Relaxed structures from a DFT study of Sb on In's site in free-standing monolayer InSe

They can include metastable forms and reference structures, such as a clean host or a free molecule. Learned potentials proposed many of the starting structures, and made any amorphous part.

A slab (In71SbSe72), relaxed in HSE06:
144
Lattice="24.2335 0 0 -12.1167 20.9868 0 0 0 21" pbc="T T F"
Se -10.019 19.765 7.443
Se 10.022 19.765 7.431
Se 10.084 12.784 7.532
Se 14.154 12.785 7.536
Se -8.026 16.269 7.499
Se 8.028 16.269 7.498
Se 12.118 16.266 7.451
Se 8.051 2.34 7.633
Se 12.118 2.333 7.62
Se 16.184 2.341 7.633
Se 6.037 5.814 7.638
Se 10.09 5.816 7.61
Se 14.148 5.816 7.612
Se 18.199 5.813 7.642
Se -4.012 9.294 7.627
Se 4.014 9.294 7.623
Se 8.062 9.298 7.589
Se 12.119 9.298 7.574
Se 16.175 9.298 7.593
Se -6.031 12.791 7.568
Se -2.009 12.803 7.609
Se 2.009 12.803 7.607
Se 6.033 12.792 7.564
Se -4.021 16.315 7.574
Se 0 16.321 7.594
Se 4.02 16.314 7.568
Se -6.048 19.83 7.577
Se -2.02 19.83 7.606
Se 2.022 19.83 7.607
Se 6.049 19.83 7.575
Se 3.961 2.384 7.72
Se 20.274 2.385 7.722
Se 0 9.281 7.671
Se 0 2.227 7.849
Se -1.985 5.743 7.796
Se 1.987 5.745 7.793
In 10.078 17.435 8.668
In 14.157 17.432 8.672
In 12.116 20.692 8.746
In -6.042 10.471 8.847
In 6.044 10.47 8.843
In 10.094 10.465 8.816
In 14.143 10.466 8.819
In -4.033 13.982 8.835
In 4.034 13.982 8.831
In 8.066 13.954 8.788
In 12.118 13.952 8.756
In 16.172 13.956 8.792
In -6.054 17.479 8.798
In -2.017 17.49 8.845
In 2.018 17.489 8.844
In 6.053 17.477 8.794
In -8.087 20.977 8.806
In 8.093 20.974 8.799
In 8.075 0.001 8.864
In 12.118 0.001 8.867
In 16.161 0.002 8.864
In 6.04 3.499 8.917
In 10.09 3.492 8.873
In 14.145 3.492 8.874
In 18.194 3.498 8.921
In -4.03 6.98 8.924
In 4.033 6.981 8.92
In 8.068 6.978 8.867
In 12.119 6.978 8.852
In 16.169 6.979 8.871
In -2.013 10.481 8.893
In 2.015 10.481 8.89
In 0.001 13.989 8.855
In 0.001 6.989 9.014
In 1.97 3.446 9.148
In -1.968 3.444 9.152
In 10.121 17.419 11.458
In 14.117 17.412 11.462
Sb -0.005 0.136 11.601
In 4.044 0.056 11.603
In 20.19 0.053 11.598
In -6.069 10.518 11.645
In 6.072 10.519 11.641
In 10.1 10.48 11.615
In 14.136 10.481 11.618
In -4.049 14.011 11.634
In 4.05 14.011 11.63
In 8.088 13.99 11.588
In 12.117 13.956 11.556
In 16.15 13.991 11.592
In -6.076 17.494 11.596
In -2.024 17.501 11.644
In 2.027 17.5 11.643
In 6.074 17.492 11.592
In 8.063 0.008 11.665
In 12.118 0.003 11.667
In 16.173 0.009 11.665
In 6.036 3.511 11.716
In 10.092 3.494 11.672
In 14.143 3.494 11.674
In 18.199 3.511 11.72
In 8.078 6.991 11.666
In 12.119 6.986 11.651
In 16.158 6.992 11.67
In -4.061 7.056 11.715
In 4.064 7.056 11.711
In -2.026 10.526 11.693
In 2.028 10.526 11.691
In 0.001 14.015 11.654
In 0.001 7.054 11.81
In -1.896 3.553 11.982
In 1.896 3.555 11.978
Se -10.191 19.775 12.716
Se 10.187 19.775 12.724
Se 10.107 12.827 12.843
Se 14.128 12.829 12.844
Se -8.118 16.339 12.822
Se 8.121 16.341 12.814
Se 12.116 16.309 12.777
Se 8.076 2.327 12.934
Se 12.117 2.33 12.923
Se 16.158 2.326 12.936
Se 10.104 5.83 12.917
Se 14.132 5.83 12.918
Se 8.088 9.34 12.892
Se 12.118 9.331 12.883
Se 16.148 9.341 12.896
Se -4.069 9.401 12.946
Se 4.072 9.401 12.942
Se -6.08 12.86 12.883
Se -2.031 12.877 12.912
Se 2.034 12.877 12.91
Se 6.083 12.861 12.877
Se -4.065 16.348 12.878
Se 0.001 16.349 12.901
Se 4.066 16.346 12.878
Se -6.109 19.813 12.876
Se -2.031 19.824 12.91
Se 2.033 19.823 12.908
Se 6.111 19.811 12.872
Se 4.044 2.301 12.98
Se 20.189 2.296 12.98
Se 6.074 5.848 12.956
Se 18.162 5.847 12.96
Se -2.08 5.98 13.042
Se 2.084 5.981 13.04
Se 0.001 9.425 12.987
Se 0.002 2.844 13.569

A slab (In71SbSe72, charge -1, net moment 1 μB), relaxed in HSE06:
144
Lattice="24.2335 0 0 -12.1167 20.9868 0 0 0 21" pbc="T T F"
Se 12.116 16.265 7.434
Se -10.011 19.761 7.418
Se 10.011 19.762 7.418
Se 10.081 12.782 7.53
Se 14.152 12.783 7.53
Se -8.021 16.264 7.487
Se 8.021 16.264 7.487
Se 8.05 2.342 7.634
Se 12.117 2.335 7.621
Se 16.183 2.342 7.634
Se 6.034 5.816 7.644
Se 10.087 5.817 7.614
Se 14.146 5.817 7.614
Se 18.199 5.816 7.644
Se -4.011 9.289 7.63
Se 4.011 9.289 7.629
Se 8.059 9.297 7.593
Se 12.117 9.297 7.575
Se 16.174 9.297 7.593
Se -6.029 12.787 7.565
Se -2.007 12.797 7.61
Se 2.008 12.797 7.61
Se 6.03 12.787 7.565
Se -4.017 16.311 7.569
Se 0 16.317 7.593
Se 4.018 16.311 7.568
Se -6.045 19.831 7.57
Se -2.019 19.829 7.606
Se 2.02 19.83 7.606
Se 6.046 19.831 7.57
Se 3.957 2.389 7.721
Se 20.276 2.389 7.721
Se 0 9.275 7.677
Se 0 2.223 7.843
Se -1.984 5.737 7.804
Se 1.984 5.737 7.804
In 12.117 13.955 8.746
In 10.075 17.43 8.653
In 14.158 17.429 8.653
In 12.117 20.675 8.711
In -6.042 10.468 8.847
In 6.041 10.468 8.847
In 10.091 10.466 8.817
In 14.142 10.466 8.818
In -4.032 13.98 8.832
In 4.033 13.98 8.832
In 8.062 13.955 8.784
In 16.171 13.954 8.784
In -6.053 17.478 8.788
In -2.016 17.488 8.843
In 2.017 17.488 8.843
In 6.053 17.478 8.788
In -8.088 20.977 8.798
In 8.087 20.977 8.798
In 8.075 0.001 8.863
In 12.117 0.001 8.868
In 16.159 0.001 8.863
In 6.039 3.499 8.92
In 10.089 3.492 8.875
In 14.144 3.492 8.875
In 18.195 3.499 8.92
In -4.03 6.977 8.928
In 4.029 6.977 8.928
In 8.066 6.979 8.873
In 12.117 6.979 8.855
In 16.168 6.979 8.873
In -2.013 10.477 8.897
In 2.013 10.477 8.897
In 0 13.986 8.857
In 0 6.986 9.024
In -1.964 3.435 9.158
In 1.964 3.435 9.158
In 10.122 17.427 11.446
In 14.113 17.426 11.446
In 12.117 13.961 11.55
Sb 0.002 0.142 11.553
In 4.048 0.054 11.599
In 20.187 0.054 11.599
In -6.07 10.517 11.648
In 6.071 10.517 11.648
In 10.099 10.483 11.619
In 14.135 10.483 11.619
In -4.049 14.01 11.634
In 4.049 14.01 11.634
In 8.088 13.994 11.586
In 16.147 13.993 11.586
In -6.074 17.495 11.59
In -2.025 17.5 11.645
In 2.025 17.5 11.645
In 6.075 17.495 11.59
In 8.062 0.006 11.668
In 12.117 0.002 11.671
In 16.171 0.006 11.668
In 6.033 3.512 11.722
In 10.091 3.494 11.678
In 14.142 3.494 11.678
In 18.199 3.512 11.722
In 8.076 6.993 11.675
In 12.117 6.988 11.657
In 16.157 6.993 11.676
In -4.063 7.054 11.721
In 4.062 7.054 11.721
In -2.026 10.525 11.7
In 2.026 10.525 11.7
In 0 14.013 11.659
In 0 7.053 11.823
In -1.892 3.55 11.993
In 1.891 3.549 11.993
Se -10.196 19.787 12.698
Se 10.199 19.789 12.698
Se 10.107 12.833 12.84
Se 14.126 12.833 12.84
Se -8.125 16.346 12.809
Se 8.126 16.347 12.808
Se 12.117 16.316 12.765
Se 8.074 2.326 12.936
Se 12.116 2.33 12.926
Se 16.159 2.326 12.937
Se 10.102 5.831 12.923
Se 14.131 5.831 12.923
Se 8.088 9.343 12.9
Se 12.117 9.333 12.887
Se 16.145 9.343 12.9
Se -6.084 12.862 12.88
Se -2.033 12.876 12.916
Se 2.033 12.876 12.916
Se 6.085 12.862 12.88
Se -4.068 16.347 12.876
Se 0 16.348 12.903
Se 4.068 16.347 12.876
Se -6.108 19.809 12.875
Se -2.032 19.822 12.912
Se 2.032 19.822 12.912
Se 6.109 19.809 12.874
Se 4.044 2.297 12.982
Se 20.188 2.298 12.982
Se 6.073 5.847 12.966
Se 18.16 5.848 12.966
Se -4.071 9.4 12.951
Se 0 9.425 12.997
Se 4.071 9.4 12.951
Se -2.082 5.979 13.051
Se 2.082 5.978 13.051
Se -0.001 2.824 13.582

A slab (In71SbSe72, charge -1, net moment 1 μB), relaxed in HSE06:
144
Lattice="24.2335 0 0 -12.1167 20.9868 0 0 0 21" pbc="T T F"
Se 9.96 19.756 7.364
Se -0.02 2.41 7.52
Se 20.179 2.379 7.54
Se 5.985 19.81 7.536
Se 12.085 2.336 7.629
Se 16.124 2.346 7.576
Se 10.079 5.83 7.645
Se 14.115 5.847 7.611
Se -2.031 5.866 7.597
Se 18.157 5.862 7.581
Se 0.001 9.331 7.628
Se 4.037 9.31 7.647
Se 8.076 9.325 7.65
Se 12.111 9.343 7.638
Se -4.047 9.356 7.611
Se 16.143 9.356 7.624
Se -2.031 12.84 7.646
Se 2.014 12.82 7.63
Se 6.06 12.816 7.633
Se -0.024 16.327 7.642
Se 4.017 16.311 7.599
Se 8.074 16.305 7.593
Se 1.98 19.82 7.601
Se 8.045 2.327 7.679
Se 2.016 5.798 7.667
Se 6.044 5.8 7.674
Se 10.116 12.845 7.651
Se -6.068 12.858 7.653
Se 14.135 12.856 7.661
Se -4.074 16.348 7.699
Se 12.194 16.377 7.745
Se -2.058 19.82 7.657
Se 4.015 2.255 7.797
Se -8.119 16.384 7.793
Se -6.145 19.843 7.835
Se -10.134 19.854 7.79
In 20.166 0 8.702
In 23.971 0.047 8.719
In 16.125 0.01 8.829
In -2.022 3.518 8.84
In 18.158 3.516 8.811
In 6.052 17.49 8.821
In 10.088 17.544 8.823
In 12.091 0 8.88
In 10.071 3.497 8.904
In 14.118 3.508 8.855
In -4.051 7.015 8.85
In -0.007 6.992 8.883
In 4.023 6.977 8.916
In 8.06 6.989 8.907
In 12.103 7.006 8.882
In 16.144 7.014 8.856
In -6.063 10.516 8.878
In -2.021 10.497 8.88
In 2.017 10.488 8.889
In 6.051 10.488 8.896
In 10.094 10.509 8.896
In 14.13 10.52 8.894
In -8.083 14.015 8.943
In -4.047 14.005 8.921
In -0.002 13.993 8.89
In 4.037 13.99 8.874
In 8.078 13.999 8.884
In 12.125 14.022 8.934
In -2.035 17.495 8.923
In 2.011 17.492 8.865
In 8.06 0.005 8.958
In 1.963 3.461 8.954
In 6.033 3.479 8.969
In -6.072 17.492 9.038
In -10.109 17.583 9.155
In -8.174 20.965 9.185
In 20.19 0.055 11.496
Sb 12.308 20.565 11.457
In 16.173 0.013 11.626
In -1.962 3.462 11.642
In 18.169 3.517 11.607
In -4.031 6.99 11.647
In 6.079 17.502 11.62
In 10.138 17.528 11.62
In 12.147 0 11.678
In 10.089 3.5 11.702
In 14.135 3.506 11.653
In -0.003 6.979 11.683
In 4.025 6.975 11.714
In 8.066 6.993 11.706
In 12.111 7.004 11.68
In 16.152 7.004 11.654
In -6.041 10.48 11.675
In -2.009 10.481 11.679
In 2.026 10.487 11.688
In 6.057 10.497 11.695
In 10.097 10.51 11.695
In 14.134 10.509 11.692
In -8.041 13.965 11.735
In -4.02 13.979 11.721
In 0.019 13.986 11.688
In 4.053 13.998 11.673
In 8.093 14.014 11.683
In 12.136 14.025 11.73
In -1.993 17.486 11.723
In 2.043 17.494 11.664
In -3.976 20.983 11.748
In 1.939 3.423 11.762
In 6.038 3.472 11.765
In -6.029 17.465 11.836
In -10.022 17.625 11.979
In -8.121 20.868 12.021
Se 20.176 2.33 12.827
Se 6.107 19.85 12.834
Se 10.122 19.934 12.762
Se 12.134 2.338 12.925
Se 16.165 2.342 12.882
Se -2.039 5.818 12.898
Se 2.003 5.819 12.947
Se 10.103 5.839 12.947
Se 14.139 5.834 12.914
Se 18.17 5.829 12.892
Se -4.028 9.308 12.923
Se 0.007 9.319 12.934
Se 4.042 9.328 12.948
Se 8.079 9.335 12.946
Se 12.115 9.33 12.94
Se 16.159 9.323 12.922
Se -1.986 12.804 12.945
Se 2.043 12.825 12.935
Se 6.069 12.839 12.932
Se 0.048 16.317 12.941
Se 4.072 16.34 12.905
Se 8.092 16.365 12.893
Se 2.066 19.828 12.912
Se -0.068 2.29 12.957
Se 8.102 2.341 12.994
Se 4.018 2.355 13.031
Se 6.058 5.838 12.976
Se -6.018 12.773 12.969
Se 10.095 12.837 12.95
Se 14.139 12.816 12.974
Se -3.962 16.285 13.012
Se 12.074 16.349 12.978
Se -1.936 19.816 12.978
Se -7.995 16.206 13.06
Se -5.901 19.805 13.059
Se -9.623 19.557 13.636

A slab (In71SbSe72, charge -2), relaxed in HSE06:
144
Lattice="24.2335 0 0 -12.1167 20.9868 0 0 0 21" pbc="T T F"
Se 9.935 19.735 7.296
Se 8.06 16.29 7.546
Se 6.003 19.815 7.533
Se -0.023 2.337 7.632
Se 12.085 2.335 7.612
Se 16.142 2.344 7.573
Se 20.225 2.39 7.611
Se 10.071 5.823 7.623
Se 14.119 5.837 7.586
Se 18.169 5.846 7.576
Se -4.028 9.327 7.591
Se 0.004 9.292 7.644
Se 4.022 9.282 7.641
Se 8.063 9.307 7.621
Se 12.106 9.329 7.592
Se 16.15 9.34 7.584
Se -6.044 12.829 7.591
Se -2.018 12.819 7.619
Se 2.013 12.802 7.614
Se 6.048 12.798 7.599
Se 10.104 12.829 7.597
Se 14.139 12.842 7.591
Se -4.052 16.339 7.647
Se -0.016 16.321 7.613
Se 4.017 16.306 7.573
Se 12.176 16.366 7.646
Se -2.049 19.821 7.626
Se 1.992 19.822 7.583
Se 8.027 2.332 7.669
Se -2.011 5.798 7.693
Se 6.028 5.784 7.677
Se -8.05 16.329 7.652
Se -10.054 19.812 7.665
Se 1.998 5.73 7.77
Se -6.142 19.849 7.818
Se 3.97 2.262 7.874
In 11.918 20.854 8.675
In 8.083 20.971 8.712
In 16.139 0.006 8.821
In 14.124 3.502 8.837
In 18.173 3.51 8.831
In 12.101 7.001 8.849
In 16.151 7.006 8.831
In -6.05 10.502 8.837
In 10.09 10.501 8.85
In 14.13 10.517 8.837
In 4.037 13.983 8.846
In 8.073 13.991 8.839
In 2.014 17.489 8.84
In 6.06 17.481 8.795
In 10.093 17.534 8.774
In 8.063 0 8.935
In 10.062 3.49 8.886
In 4.016 6.957 8.941
In 8.048 6.977 8.89
In 20.189 6.998 8.862
In -2.017 10.482 8.871
In 2.013 10.472 8.888
In 6.04 10.474 8.869
In -8.065 13.999 8.877
In -4.044 13.997 8.874
In -0.001 13.986 8.865
In 12.127 14.028 8.853
In -2.033 17.491 8.889
In -0.021 20.982 8.858
In -1.979 3.461 9.002
In 6.018 3.469 8.991
In -0.006 6.973 8.959
In -10.041 17.516 9.035
In -6.071 17.472 8.986
In 1.915 3.398 9.12
In -8.197 20.927 9.195
Sb 12.381 20.47 11.384
In 20.241 0.052 11.508
In 16.191 0.012 11.618
In 14.137 3.504 11.635
In 18.182 3.521 11.626
In 12.109 7.006 11.646
In 16.151 7.009 11.629
In -6.053 10.511 11.634
In 10.097 10.513 11.648
In 14.13 10.524 11.635
In 4.053 14.003 11.645
In 8.092 14.02 11.639
In 2.036 17.496 11.638
In 6.081 17.497 11.594
In 10.123 17.553 11.569
In 10.081 3.497 11.684
In -4.048 7.026 11.653
In 4.028 6.995 11.734
In 8.061 6.991 11.689
In -2.016 10.494 11.672
In 2.023 10.495 11.688
In 6.057 10.504 11.667
In -8.054 14.033 11.673
In -4.036 13.995 11.677
In 0.012 13.995 11.663
In 12.14 14.046 11.65
In -2.016 17.488 11.689
In -3.975 20.98 11.721
In 0.035 20.983 11.655
In -1.892 3.463 11.826
In 6.021 3.472 11.786
In -0.003 6.992 11.758
In -6.099 17.457 11.789
In -10.269 17.86 11.826
In 1.842 3.39 11.942
In -8.159 20.868 12.044
Se 10.181 19.924 12.726
Se 6.123 19.841 12.814
Se 12.134 2.336 12.902
Se 16.158 2.341 12.876
Se 20.157 2.315 12.863
Se 10.108 5.842 12.922
Se 14.134 5.838 12.886
Se 18.153 5.845 12.892
Se -2.087 5.901 12.947
Se 8.085 9.343 12.913
Se 12.117 9.337 12.892
Se 16.148 9.339 12.877
Se -4.055 9.354 12.912
Se 4.054 9.362 12.948
Se -6.042 12.802 12.914
Se -2.001 12.829 12.915
Se 2.041 12.845 12.913
Se 6.073 12.846 12.899
Se 10.105 12.842 12.887
Se 14.135 12.83 12.896
Se -8.098 16.265 12.946
Se 0.035 16.326 12.91
Se 4.064 16.343 12.877
Se 12.041 16.348 12.912
Se 8.078 16.352 12.86
Se 2.072 19.827 12.89
Se 8.109 2.336 12.984
Se 6.07 5.849 12.986
Se 2.034 5.882 12.998
Se 0 9.367 12.954
Se -3.992 16.296 12.959
Se -5.89 19.796 13.008
Se -1.93 19.814 12.951
Se 4.03 2.346 13.071
Se -0.093 2.628 13.413
Se -9.516 19.489 13.704

A slab (In71SbSe72, charge +2), relaxed in rev-vdW-DF2:
144
Lattice="24.2958 0 0 -12.1479 21.0408 0 0 0 21" pbc="T T F"
Se 8.116 2.339 7.837
Se 12.148 2.337 7.842
Se 16.18 2.339 7.835
Se 4.091 2.362 7.761
Se 20.205 2.363 7.759
Se 0 2.49 7.785
Se 10.126 5.846 7.843
Se 14.169 5.846 7.842
Se -2.035 5.875 7.808
Se 2.035 5.875 7.809
Se 6.083 5.859 7.836
Se 18.213 5.86 7.835
Se 12.148 9.347 7.841
Se -4.052 9.36 7.836
Se 0 9.359 7.829
Se 4.052 9.359 7.836
Se 8.098 9.351 7.839
Se 16.198 9.352 7.839
Se 10.115 12.843 7.832
Se 14.181 12.843 7.832
Se -6.068 12.851 7.835
Se -2.023 12.859 7.833
Se 2.023 12.859 7.832
Se 6.068 12.851 7.834
Se -8.077 16.341 7.806
Se 8.077 16.341 7.804
Se 12.149 16.318 7.756
Se -4.042 16.361 7.828
Se 0 16.364 7.833
Se 4.042 16.361 7.826
Se -9.991 19.797 7.783
Se 9.992 19.797 7.781
Se -6.042 19.866 7.808
Se -2.016 19.871 7.838
Se 2.015 19.871 7.836
Se 6.042 19.866 7.806
In 0 0 8.395
In 8.128 0.005 9.128
In 12.148 0.005 9.138
In 16.168 0.005 9.126
In 4.149 0.063 9.073
In 20.146 0.063 9.07
In 6.116 3.531 9.116
In 10.138 3.516 9.138
In 14.158 3.516 9.137
In 18.18 3.531 9.114
In 2.13 3.562 9.074
In 22.166 3.562 9.073
In 0 7.034 9.11
In 4.068 7.037 9.127
In 8.114 7.022 9.137
In 12.148 7.014 9.139
In 16.182 7.022 9.137
In 20.228 7.037 9.127
In -2.025 10.528 9.127
In 2.026 10.528 9.127
In 6.078 10.518 9.135
In 10.124 10.503 9.134
In 14.172 10.503 9.135
In 18.218 10.518 9.136
In -4.043 14.023 9.127
In 0 14.027 9.128
In 4.043 14.023 9.125
In 8.088 14 9.123
In 12.148 13.979 9.11
In 16.208 14 9.125
In 10.128 17.416 9.068
In 14.168 17.416 9.07
In -6.057 17.524 9.108
In -2.017 17.531 9.128
In 2.017 17.531 9.126
In 6.057 17.524 9.106
Sb 0 0.001 11.702
In 8.111 0.005 11.94
In 12.148 0.004 11.948
In 16.185 0.005 11.938
In 4.135 0.07 11.87
In 20.161 0.071 11.867
In 2.128 3.546 11.871
In 6.11 3.528 11.93
In 10.136 3.514 11.947
In 14.16 3.514 11.946
In 18.186 3.528 11.928
In 22.168 3.546 11.869
In 0 7.023 11.915
In 4.06 7.022 11.939
In 8.111 7.021 11.946
In 12.148 7.014 11.949
In 16.185 7.021 11.946
In 20.236 7.022 11.939
In -2.024 10.525 11.936
In 2.025 10.525 11.935
In 6.077 10.519 11.945
In 10.123 10.506 11.943
In 14.173 10.506 11.944
In 18.219 10.519 11.946
In -4.046 14.026 11.935
In 0 14.027 11.936
In 4.046 14.026 11.933
In 8.097 14.015 11.935
In 12.148 13.986 11.925
In 16.199 14.015 11.936
In 10.142 17.425 11.865
In 14.155 17.425 11.866
In -6.066 17.529 11.913
In -2.021 17.532 11.936
In 2.021 17.532 11.934
In 6.066 17.53 11.91
Se 0 2.227 13.045
Se -10.22 19.927 13.044
Se 10.219 19.927 13.042
Se 4.058 2.343 13.228
Se 8.098 2.337 13.232
Se 12.148 2.336 13.244
Se 16.198 2.337 13.23
Se 20.238 2.342 13.226
Se -2.007 5.813 13.214
Se 2.007 5.814 13.214
Se 6.073 5.845 13.231
Se 10.123 5.845 13.243
Se 14.173 5.845 13.242
Se 18.223 5.845 13.23
Se -4.043 9.347 13.233
Se 0 9.338 13.222
Se 4.043 9.347 13.232
Se 8.097 9.353 13.242
Se 12.148 9.353 13.24
Se 16.198 9.353 13.242
Se -6.076 12.867 13.232
Se -2.025 12.858 13.229
Se 2.026 12.859 13.228
Se 6.076 12.867 13.23
Se 10.123 12.86 13.226
Se 14.173 12.86 13.227
Se -8.118 16.396 13.212
Se -4.062 16.372 13.222
Se 0 16.366 13.229
Se 4.063 16.372 13.219
Se 8.118 16.396 13.209
Se 12.148 16.355 13.223
Se -6.11 19.872 13.214
Se -2.032 19.869 13.234
Se 2.033 19.869 13.233
Se 6.11 19.872 13.211

A slab (In71SbSe72, charge +1, net moment 1 μB), relaxed in rev-vdW-DF2:
144
Lattice="24.2958 0 0 -12.1479 21.0408 0 0 0 21" pbc="T T F"
Se 8.105 2.339 7.832
Se 12.148 2.337 7.834
Se 16.19 2.339 7.831
Se 0 2.392 7.803
Se 4.062 2.351 7.808
Se 20.234 2.351 7.807
Se 6.077 5.85 7.833
Se 10.124 5.844 7.833
Se 14.171 5.844 7.833
Se -2.028 5.86 7.828
Se 2.028 5.86 7.828
Se 18.219 5.85 7.832
Se 8.096 9.349 7.831
Se 12.148 9.347 7.829
Se 16.199 9.349 7.831
Se -4.049 9.354 7.832
Se 0 9.356 7.833
Se 4.049 9.354 7.833
Se 10.118 12.847 7.821
Se 14.177 12.847 7.821
Se -6.067 12.851 7.826
Se -2.023 12.857 7.831
Se 2.022 12.857 7.831
Se 6.067 12.85 7.826
Se -8.079 16.345 7.805
Se 8.078 16.344 7.804
Se 12.148 16.341 7.785
Se -4.041 16.36 7.824
Se 0 16.363 7.83
Se 4.04 16.36 7.823
Se -10.061 19.836 7.765
Se 10.059 19.835 7.762
Se -6.052 19.868 7.814
Se -2.019 19.871 7.831
Se 2.018 19.871 7.83
Se 6.051 19.868 7.812
In 12.146 21.015 8.901
In 4.082 0.01 9.069
In 8.115 0.003 9.12
In 12.148 0.002 9.127
In 16.18 0.003 9.119
In 20.213 0.01 9.066
In 2.05 3.527 9.091
In 6.092 3.517 9.118
In 10.13 3.511 9.126
In 14.166 3.511 9.126
In 18.203 3.518 9.117
In 22.245 3.527 9.09
In 0 7.026 9.12
In 4.06 7.025 9.125
In 8.106 7.016 9.126
In 12.148 7.012 9.125
In 16.19 7.016 9.125
In 20.236 7.025 9.124
In -2.026 10.524 9.125
In 2.026 10.524 9.125
In 6.075 10.517 9.124
In 10.124 10.51 9.12
In 14.172 10.51 9.119
In 18.221 10.517 9.124
In -4.046 14.023 9.119
In 0 14.027 9.123
In 4.046 14.023 9.119
In 8.092 14.008 9.112
In 12.148 14.002 9.102
In 16.204 14.008 9.112
In -6.062 17.526 9.103
In -2.02 17.533 9.121
In 2.02 17.533 9.121
In 6.062 17.526 9.103
In 10.115 17.495 9.052
In 14.181 17.495 9.054
In 4.112 0.037 11.872
In 8.113 0.004 11.929
In 12.148 0.002 11.934
In 16.184 0.004 11.928
In 20.184 0.038 11.869
In 6.096 3.521 11.928
In 10.13 3.511 11.934
In 14.166 3.511 11.933
In 18.199 3.521 11.926
In 2.085 3.554 11.895
In 22.21 3.555 11.894
In 0 7.028 11.926
In 4.062 7.031 11.933
In 8.106 7.017 11.933
In 12.148 7.013 11.933
In 16.189 7.017 11.933
In 20.233 7.031 11.933
In -2.026 10.526 11.932
In 2.026 10.526 11.932
In 6.077 10.522 11.932
In 10.124 10.511 11.927
In 14.172 10.511 11.927
In 18.219 10.522 11.932
In -4.048 14.027 11.927
In 0 14.029 11.93
In 4.048 14.027 11.927
In 8.095 14.013 11.921
In 12.148 13.997 11.911
In 16.201 14.012 11.921
In -6.067 17.529 11.909
In -2.022 17.534 11.928
In 2.022 17.534 11.928
In 6.067 17.529 11.908
In 10.125 17.455 11.855
In 14.172 17.455 11.856
Sb 0.002 0.029 12.024
Se 4.051 2.336 13.211
Se 8.1 2.338 13.223
Se 12.148 2.337 13.227
Se 16.196 2.338 13.222
Se 20.244 2.336 13.21
Se -0.001 2.431 13.238
Se -2.025 5.85 13.219
Se 2.025 5.85 13.22
Se 6.076 5.847 13.224
Se 10.124 5.845 13.226
Se 14.172 5.845 13.226
Se 18.22 5.847 13.223
Se -4.051 9.358 13.227
Se 0 9.354 13.223
Se 4.05 9.359 13.227
Se 8.099 9.353 13.224
Se 12.148 9.352 13.222
Se 16.196 9.353 13.223
Se -6.075 12.862 13.22
Se -2.026 12.862 13.222
Se 2.026 12.863 13.222
Se 6.075 12.863 13.22
Se 10.124 12.858 13.213
Se 14.172 12.857 13.213
Se -8.107 16.374 13.198
Se -4.056 16.369 13.214
Se 0 16.367 13.221
Se 4.057 16.37 13.214
Se 8.108 16.375 13.198
Se 12.148 16.362 13.191
Se -10.085 19.838 13.186
Se 10.088 19.841 13.181
Se -6.086 19.87 13.205
Se -2.026 19.87 13.224
Se 2.026 19.87 13.224
Se 6.087 19.871 13.203
